Relaxed structures: amorphous Hf51Al31Y18 oxide

A learned potential made each cell by melting and quenching, and DFT then relaxed it at 0 K.

A cell of the glass, with its volume free (Al11Hf18O63Y7), relaxed in r2SCAN+rVV10:
99
Lattice="10.7336 0 0 0 10.7336 0 0 0 10.7336" pbc="T T T"
O 3.607 6.487 0.045
O 10.678 0.154 0.168
O 0.673 8.478 0.304
Hf 1.895 10.293 0.37
Hf 3.755 2.301 0.598
O 10.17 3.646 0.591
Al 7.149 9.191 0.601
Hf 5.634 6.008 0.673
O 7.216 4.019 0.855
O 3.1 8.669 1.065
Hf 10.022 1.727 1.257
Hf 8.958 5.199 1.273
Hf 1.787 7.007 1.265
O 7.443 6.539 1.63
O 3.165 0.424 1.7
O 5.739 9.743 1.712
O 8.184 1.599 1.845
O 5.658 2.017 1.758
O 4.975 4.673 2.005
O 8.117 9.27 2.159
O 10.661 5.887 2.277
Al 4.347 8.874 2.308
O 2.703 2.758 2.412
O 2.583 5.51 2.361
O 4.949 7.199 2.578
Hf 6.496 3.617 2.831
O 10.543 10.728 2.833
O 8.486 4.288 3.04
Y 6.761 0.353 3.111
O 10.665 2.562 3.159
Hf 1.389 4.154 3.198
O 1.282 7.803 3.209
Al 3.209 1.204 3.283
Al 9.354 9.534 3.37
Y 6.989 7.518 3.57
Hf 4.1 5.423 3.786
O 3.707 9.451 3.812
Al 0.002 6.75 3.909
Al 0.353 1.029 4.144
O 4.736 0.95 4.181
O 9.333 7.883 4.153
O 4.876 3.558 4.257
O 6.463 5.462 4.296
O 2.01 0.934 4.481
O 7.284 2.467 4.467
Hf 9.166 3.334 4.621
O 8.46 10.471 4.598
O 2.518 4.486 4.673
O 10.632 4.935 4.658
O 6.205 9.255 4.707
O 3.72 6.97 5.149
Y 2.118 8.76 5.051
Al 4.724 10.132 5.217
O 10.213 1.828 5.497
O 0.459 7.055 5.744
O 0.211 9.97 5.731
Hf 5.324 2.266 5.755
Al 6.98 5.02 5.95
Al 7.427 10.112 6.042
O 8.722 4.624 6.181
O 6.028 0.417 6.278
O 3.432 9.939 6.422
Al 10.437 5.484 6.492
Hf 9.824 8.414 6.572
Al 10.285 0.604 6.718
O 6.275 3.668 6.768
O 6.376 6.364 6.799
O 7.876 8.545 6.764
Hf 4.39 6.787 6.987
O 4.111 2.261 7.348
O 8.713 0.12 7.357
O 4.009 4.95 7.561
O 9.619 6.699 7.706
O 0.417 4.508 7.782
Y 2.66 0.721 7.982
O 0.453 0.976 8.116
O 5.248 8.238 8.147
O 2.837 7.218 8.287
O 10.508 9.035 8.387
Hf 5.277 3.645 8.644
Y 7.185 7.242 8.643
Y 2.301 5.138 8.958
O 7.271 3.212 9.07
Y 9.425 3.797 9.097
O 2.884 9.807 9.436
Hf 9.293 10.562 9.38
O 5.915 5.515 9.476
Hf 10.288 7.429 9.672
Hf 3.989 8.18 9.696
O 5.212 1.902 9.914
O 9.09 1.796 10.04
O 8.932 5.844 10.044
O 3.65 3.857 10.076
O 8.606 8.59 10.088
O 2.332 1.419 10.234
O 0.899 6.051 10.384
O 7.416 10.702 10.363
O 5.984 7.977 10.588
Hf 7.054 2.011 10.723

A cell of the glass, with its volume free (Al12Hf19O65Y6), relaxed in r2SCAN+rVV10:
102
Lattice="10.7721 0 0 0 10.7721 0 0 0 10.7721" pbc="T T T"
O 10.463 10.013 0.239
O 1.841 8.214 0.263
O 7.763 8.441 0.397
O 4.944 9.058 0.531
O 4.69 3.51 0.695
O 2.347 5.763 0.714
Al 0.423 0.749 0.756
O 7.368 2.762 1.025
Hf 6.377 4.563 1.087
O 2.028 0.107 1.184
O 1.991 3.149 1.248
O 5.111 6.297 1.271
Y 3.707 1.573 1.415
O 10.671 5.28 1.391
O 8.026 5.844 1.452
Hf 8.986 9.578 1.564
O 10.301 2.035 1.738
O 10.473 7.891 1.664
Hf 1.368 9.121 2.076
Al 4.655 9.335 2.224
O 3.265 8.237 2.313
Hf 1.717 4.72 2.468
O 10.65 10.512 2.632
O 7.659 10.718 2.637
Hf 9.397 6.47 2.731
O 4.716 0.176 2.828
Y 7.932 2.122 2.976
O 8.485 8.269 3.138
O 6.407 3.614 3.217
O 3.533 4.862 3.213
Hf 4.55 6.567 3.208
Hf 0.616 1.523 3.537
O 5.543 8.47 3.464
O 2.495 1.14 3.552
O 0.574 6.003 3.756
O 1.023 3.488 3.911
O 1.006 8.649 4.188
Hf 7.133 9.484 4.212
O 6.047 5.925 4.295
Al 4.057 0.581 4.481
O 9.517 2.581 4.613
O 8.92 5.634 4.592
O 3.212 7.064 4.656
Al 1.45 7.084 4.922
O 4.279 2.286 4.957
Hf 5.649 3.903 5.101
O 0.166 0.537 5.247
Hf 10.582 4.44 5.268
O 5.689 10.623 5.344
O 8.236 0.001 5.37
Al 7.385 6.239 5.425
O 3.086 10.138 5.397
O 7.557 8.007 5.61
Al 3.647 8.501 5.611
Al 9.423 1.239 5.772
O 6.848 2.44 5.919
Hf 1.032 9.698 6.115
Al 3.21 2.886 6.228
O 0.92 5.918 6.222
O 3.973 4.461 6.336
O 6.793 4.971 6.45
O 2.129 8.069 6.536
O 1.471 2.86 6.569
O 4.871 7.837 6.609
Hf 6.825 0.641 6.879
O 10.192 8.545 6.871
O 9.747 4.513 7.08
Al 8.421 8.43 7.07
O 8.882 1.428 7.393
Y 3.113 6.226 7.547
O 3.649 1.748 7.551
O 0.984 0.046 7.793
O 8.321 6.819 7.801
Y 7.841 3.635 7.862
Hf 10.376 6.374 7.864
O 7.833 9.802 7.993
Al 5.027 8.576 8.136
Hf 1.708 1.901 8.406
O 5.293 10.343 8.362
O 6.362 1.937 8.567
O 1.303 6.467 8.894
O 3.597 8.088 8.947
Al 4.705 1.258 9.003
Y 9.841 10.471 8.977
O 6.296 7.924 9.175
O 1.426 3.747 9.258
O 3.951 5.589 9.479
O 9.862 7.886 9.542
O 8.629 2.733 9.651
O 9.7 5.477 9.675
O 0.33 1.469 9.916
O 3.256 1.908 9.907
O 6.907 5.031 9.944
Hf 7.928 6.76 9.902
Hf 6.492 9.743 10.18
Al 7.268 1.796 10.31
Hf 3.058 4.086 10.414
O 8.092 0.188 10.561
O 5.586 0.861 10.636
Y 10.297 3.504 10.648
Hf 0.424 6.812 10.703
Hf 3.694 7.316 10.768

A cell of the glass, with its volume free (Al11Hf19O65Y7), relaxed in r2SCAN+rVV10:
102
Lattice="10.71 0 0 0 10.71 0 0 0 10.71" pbc="T T T"
Y 0.375 4.518 0.036
Hf 1.424 9.643 0.41
Al 4.444 10.587 0.431
O 8.37 1.107 0.664
O 5.71 1.344 0.722
O 2.231 3.216 0.693
Hf 3.706 4.659 0.687
O 3.254 8.869 0.678
Y 7.597 9.673 0.683
O 0.508 0.895 0.829
O 2.852 0.617 0.955
O 7.221 4.284 1.034
O 2.051 5.844 1.047
O 9.754 3.207 1.632
O 7.453 7.554 1.565
O 10.19 5.827 1.652
O 4.935 6.05 1.674
O 4.767 3.518 2.027
O 0.643 8.83 2.056
Al 9.041 1.658 2.201
Y 4.406 8.096 2.346
O 4.967 10.281 2.287
Hf 1.624 1.6 2.439
Hf 1.069 6.909 2.448
Hf 6.159 4.841 2.72
O 8.623 9.681 2.68
Hf 5.479 1.624 2.792
Al 8.335 7.952 3.031
Hf 9.833 4.488 3.131
O 10.353 1.077 3.225
O 7.607 1.887 3.209
O 1.152 3.384 3.237
O 3.526 1.699 3.442
O 1.832 10.558 3.48
O 2.704 7.296 3.567
Hf 10.491 9.825 3.642
O 8.03 5.381 3.667
O 9.938 7.676 3.754
O 0.662 5.613 4.116
O 5.944 3.264 4.181
O 7.213 7.883 4.364
Al 1.808 4.301 4.527
Hf 3.601 10.646 4.47
O 5.582 5.764 4.596
O 4.583 8.835 4.645
O 5.622 0.506 4.672
O 9.328 3.313 4.754
Al 7.587 2.756 4.872
O 3.369 4.711 5.088
O 0.637 9.294 5.359
Hf 6.474 9.517 5.487
O 8.427 9.971 5.546
Al 5.119 4.134 5.573
Hf 7.371 6.23 5.59
Y 3.998 6.963 5.701
Y 0.285 7.224 5.707
O 1.176 3.665 6.059
Al 10.29 2.944 6.199
O 7.003 4.191 6.161
O 3.13 0.191 6.367
O 10.484 1.231 6.439
O 7.82 1.818 6.397
O 4.273 2.802 6.397
O 9.177 6.363 6.646
Al 8.895 0.454 6.703
O 2.14 6.347 6.692
O 6.27 7.614 6.693
O 4.715 5.174 7.129
Y 1.162 10.375 7.133
Hf 2.78 4.224 7.271
O 5.79 10.163 7.328
O 9.369 3.786 7.436
Hf 4.558 1.229 7.656
Al 7.609 3.171 7.705
O 0.522 8.191 7.716
Al 9.823 5.353 8.002
O 3.702 8.09 8.049
O 9.418 10.365 8.21
O 2.797 2.515 8.299
O 6.072 2.25 8.407
O 0.832 5.218 8.511
Hf 5.663 8.481 8.64
Hf 2.12 7.005 8.676
Al 5.274 5.074 8.815
O 7.083 4.542 8.88
Hf 9.76 8.389 9.138
O 8.362 2.216 9.162
O 3.264 5.338 9.22
O 1.171 0.003 9.306
O 3.908 0.543 9.445
O 7.734 8.31 9.372
O 9.45 6.238 9.492
O 5.626 6.65 9.51
O 0.33 2.579 9.589
Hf 9.829 1.003 9.871
Hf 2.182 1.706 10.003
O 4.998 3.851 10.104
O 0.953 7.901 10.122
Hf 6.762 2.728 10.364
O 5.641 9.471 10.397
Y 7.51 6.193 10.515
O 9.769 9.633 10.662

A cell of the glass, with its volume free (Al12Hf19O65Y6), relaxed in r2SCAN+rVV10:
102
Lattice="10.5941 0 0 0 10.5941 0 0 0 10.5941" pbc="T T T"
O 5.382 8.461 0.076
Y 3.775 6.938 0.23
Hf 4.854 10.344 0.161
O 3.837 2.571 0.332
O 6.506 2.656 0.611
O 0.605 3.008 0.616
Hf 2.044 1.661 0.806
O 2.493 5.378 1.063
O 8.838 8.176 1.231
Hf 9.562 10.232 1.167
O 8.581 1.476 1.328
O 3.216 10.513 1.273
O 10.455 5.87 1.356
O 7.687 5.199 1.511
O 6.072 0.029 1.815
O 0.776 0.336 1.769
Hf 3.976 4.195 1.859
Y 9.642 3.791 2.036
O 5.035 6.071 2.004
O 0.536 8.313 2.007
O 2.888 7.715 2.254
Hf 6.56 1.925 2.507
O 2.624 2.829 2.509
Hf 1.375 6.13 2.662
Hf 2.07 9.608 2.75
O 5.582 3.606 3.018
O 5.986 8.084 2.973
Al 9.562 8.107 3.015
Hf 6.837 6.145 3.076
O 9.252 9.891 3.213
Al 5.768 9.772 3.43
O 10.432 2.138 3.526
O 0.603 4.513 3.514
O 3.198 5.29 3.601
Hf 4.207 7.289 3.7
O 3.999 9.505 3.851
O 2.126 0.746 3.964
O 8.381 4.819 4.018
O 8.24 7.36 4.035
O 5.494 0.917 4.07
O 0.021 7.014 4.137
O 7.73 2.098 4.156
Hf 1.606 2.903 4.295
Hf 10.422 0.443 4.517
O 0.962 9.327 4.567
O 5.616 6.15 4.721
Al 3.781 0.67 4.755
O 6.876 9.655 4.91
Al 9.341 6.056 5.014
Al 7.727 3.612 5.112
O 3.483 2.379 5.216
Al 7.268 0.748 5.314
O 2.857 7.43 5.251
Y 4.266 4.42 5.448
O 8.976 0.695 5.947
O 0.691 1.692 6.025
O 6.224 3.646 5.984
O 1.985 4.07 6.038
Hf 0.794 8.027 6.103
Hf 7.361 8.046 6.098
O 8.023 6.187 6.296
O 8.86 3.494 6.391
O 9.376 8.586 6.357
O 3.755 0.155 6.484
O 10.592 6.037 6.457
O 6.373 1.059 6.793
Al 3.674 7.258 6.823
O 5.188 8.174 6.831
Al 9.811 2.165 7.011
O 3.798 5.576 7.312
Y 2.404 1.916 7.405
Al 6.039 2.666 7.409
Hf 1.661 5.246 7.581
O 2.054 7.314 7.587
O 0.856 9.596 7.617
Hf 5.242 10.093 7.64
O 7.306 9.133 7.853
O 4.406 2.797 8.001
O 0.126 3.41 8.031
Y 8.956 5.176 7.99
Hf 9.444 9.701 8.232
O 9.259 1.206 8.447
O 7.072 3.202 8.695
O 9.388 7.753 9.028
O 3.751 9.742 9.01
O 2.265 3.902 9.061
O 7.274 6.054 9.219
Al 1.822 9.682 9.228
O 5.975 0.636 9.349
O 0.315 5.636 9.299
O 1.947 0.934 9.461
Al 3.931 3.598 9.486
Al 0.299 3.871 9.741
Hf 7.836 1.619 9.911
O 1.986 8.039 10.127
Y 7.432 8.046 10.066
O 0.099 9.646 10.07
O 8.253 10.18 10.12
O 8.984 3.769 10.171
O 4.853 4.859 10.314
Hf 6.947 4.515 10.401
Hf 0.11 7.393 10.546

A cell of the glass, with its volume free (Al11Hf19O65Y7), relaxed in r2SCAN+rVV10:
102
Lattice="10.739 0 0 0 10.739 0 0 0 10.739" pbc="T T T"
Y 6.901 9.498 0.149
O 1.118 6.669 0.177
Hf 9.759 6.748 0.201
Hf 5.537 2.133 0.349
O 6.061 4.114 0.467
O 0.52 0.801 0.749
Hf 10.417 2.762 0.676
O 2.914 4.81 0.744
O 5.765 7.168 0.806
O 10.516 4.763 0.954
O 3.402 7.988 0.958
O 4.635 10.182 1.011
Al 10.072 10.255 0.974
Hf 2.618 1.012 1.187
O 10.325 8.518 1.377
Hf 6.761 5.687 1.752
O 6.858 1.653 1.86
O 1.572 2.737 1.897
O 4.192 2.278 2.035
O 8.743 6.393 2.113
O 7.122 9.069 2.186
Y 1.704 7.702 2.381
Hf 5.084 8.57 2.414
O 9.349 10.708 2.544
O 9.574 2.683 2.606
Hf 3.041 4.112 2.568
Al 8.352 1.384 2.769
O 2.381 0.286 3.001
O 4.895 4.685 3.067
O 7.348 4.32 3.213
Y 8.987 8.493 3.234
O 2.201 5.81 3.388
O 6.057 6.932 3.401
O 3.398 8.594 3.537
Y 5.714 2.595 3.663
Hf 9.202 4.891 3.698
Y 0.86 2.051 3.946
O 5.373 10.114 3.865
O 0.45 8.33 4.127
O 0.279 4.347 4.305
O 7.646 1.501 4.416
O 2.691 3.383 4.489
O 8.863 6.601 4.732
Hf 3.409 10.354 4.663
Hf 5.501 5.624 4.87
O 7.956 9.175 5.156
Hf 1.907 5.05 5.331
O 1.875 0.735 5.444
O 4.858 1.285 5.374
Hf 6.556 10.604 5.383
O 10.067 1.5 5.531
O 8.729 4.028 5.548
O 5.824 3.8 5.627
O 3.767 6.017 5.706
Al 1.075 8.367 5.748
Al 7.924 7.562 5.834
Al 8.502 2.278 5.924
O 2.724 8.992 6.041
O 6.382 6.856 6.284
O 1.17 6.771 6.572
O 5.441 9.559 6.676
Hf 0.51 0.646 6.883
O 7.16 1.395 6.871
O 0.131 9.353 6.903
O 0.867 4.091 6.959
Hf 5.189 2.577 7.124
Y 4.28 7.736 7.16
Hf 9.627 4.573 7.345
O 8.661 7.539 7.413
O 3.558 3.436 7.647
O 9.139 2.74 7.688
O 4.465 0.798 8.024
O 1.71 1.664 8.131
O 7.787 4.862 8.221
O 9.807 0.446 8.28
Al 1.917 3.548 8.324
O 7.465 10.015 8.256
Al 5.706 10.316 8.324
Hf 9.338 9.229 8.487
O 5.339 6.33 8.656
Hf 7.255 6.68 8.698
Hf 1.181 7.018 8.657
Hf 8.088 1.312 8.898
Al 3.068 1.046 9.017
O 6.322 2.877 8.963
O 2.216 5.28 9.033
O 10.226 5.777 8.987
O 2.956 7.904 9.033
O 5.164 9.016 9.359
O 10.736 8.351 9.538
Al 7.384 4.05 9.847
O 6.329 0.66 9.904
O 0.947 3.324 9.9
O 8.259 7.972 9.947
O 2.571 10.495 10.115
O 3.633 2.052 10.347
Y 4.02 6.27 10.34
O 8.612 2.768 10.364
Al 3.698 9.184 10.402
O 8.869 10.519 10.449
O 7.878 5.631 10.564
Al 1.339 4.912 10.665

A cell of the glass, with its volume free (Al11Hf18O63Y7), relaxed in r2SCAN+rVV10:
99
Lattice="10.6054 0 0 0 10.6054 0 0 0 10.6054" pbc="T T T"
O 5.673 1.864 0.153
O 6.406 6.51 0.344
Hf 10.399 2.641 0.355
O 4.674 4.367 0.493
Hf 8.488 5.893 0.454
O 1.861 7.397 0.736
O 6.99 10.255 0.885
O 9.872 4.475 1.058
O 3.309 1.524 1.213
O 4.62 9.271 1.175
O 10.015 9.357 1.189
O 8.617 1.867 1.258
O 1.938 10.019 1.332
Hf 5.079 0.608 1.621
O 7.286 4.514 1.656
Al 5.634 5.188 1.721
Hf 6.359 8.239 1.651
O 8.214 7.289 1.854
O 0.747 2.215 2.034
O 2.46 4.803 2.17
Hf 0.847 8.321 2.25
Al 1.977 0.946 2.272
O 4.898 6.779 2.311
Y 8.603 10.389 2.57
O 6.243 1.803 2.815
Hf 7.889 3.049 2.933
O 0.097 6.603 2.888
Y 0.465 4.495 2.98
O 7.028 9.055 3.305
O 5.218 4.321 3.39
O 2.549 8.367 3.36
Al 3.463 4.414 3.539
O 4.354 0.332 3.561
Al 3.85 7.205 3.652
O 10.032 9.017 3.909
O 1.724 0.519 3.997
O 8.744 1.427 4.004
O 8.931 4.579 4.031
Y 8.747 7.055 4.002
O 3.102 2.836 4.231
O 6.597 6.578 4.415
Hf 5.097 2.051 4.544
O 3.176 5.843 4.578
O 7.019 3.058 4.812
O 4.557 8.291 4.848
Hf 3.109 9.799 4.756
O 0.415 3.49 5.076
Hf 6.316 4.928 5.429
Al 7.913 1.547 5.593
Hf 1.726 2.121 5.657
Al 6.092 7.847 5.7
Al 9.633 4.405 5.822
O 10.343 6.227 5.813
O 6.194 1.026 5.922
O 1.727 8.657 5.932
Hf 10.428 9.363 5.851
O 4.925 3.581 6.035
O 7.942 8.101 6.026
O 3.494 0.826 6.09
O 0.578 0.514 6.306
O 8.759 0.099 6.431
Y 1.902 6.427 6.385
O 7.975 4.906 6.585
O 8.821 2.557 6.78
O 2.397 4.044 6.809
O 5.663 6.415 6.818
O 5.68 9.188 6.94
Al 3.986 3.737 7.442
Hf 4.897 0.347 7.579
O 10.075 4.462 7.733
O 9.891 8.695 7.701
Hf 7.644 9.438 7.653
O 1.147 2.271 7.765
Y 9.134 6.6 7.816
Hf 10.002 1.227 7.91
Al 8.247 3.769 8.165
Al 1.149 4.097 8.233
O 6.602 0.367 8.547
O 4.12 2.306 8.51
O 1.705 5.813 8.481
O 4.694 4.742 8.669
O 7.317 7.821 8.739
O 6.777 2.978 8.882
Hf 5.801 6.482 8.938
O 7.842 5.276 9.171
O 1.551 9.283 9.247
O 3.893 10.31 9.188
O 8.859 10.448 9.159
O 9.101 2.564 9.306
Y 2.451 1.303 9.701
O 4.101 7.261 9.653
Al 5.256 3.303 9.754
Hf 10.316 9.101 9.826
O 0.322 0.94 9.89
O 1.464 3.551 9.972
O 9.728 7.145 9.977
Hf 7.487 1.314 10.097
Hf 3.08 8.814 10.474
Y 2.72 5.462 10.575
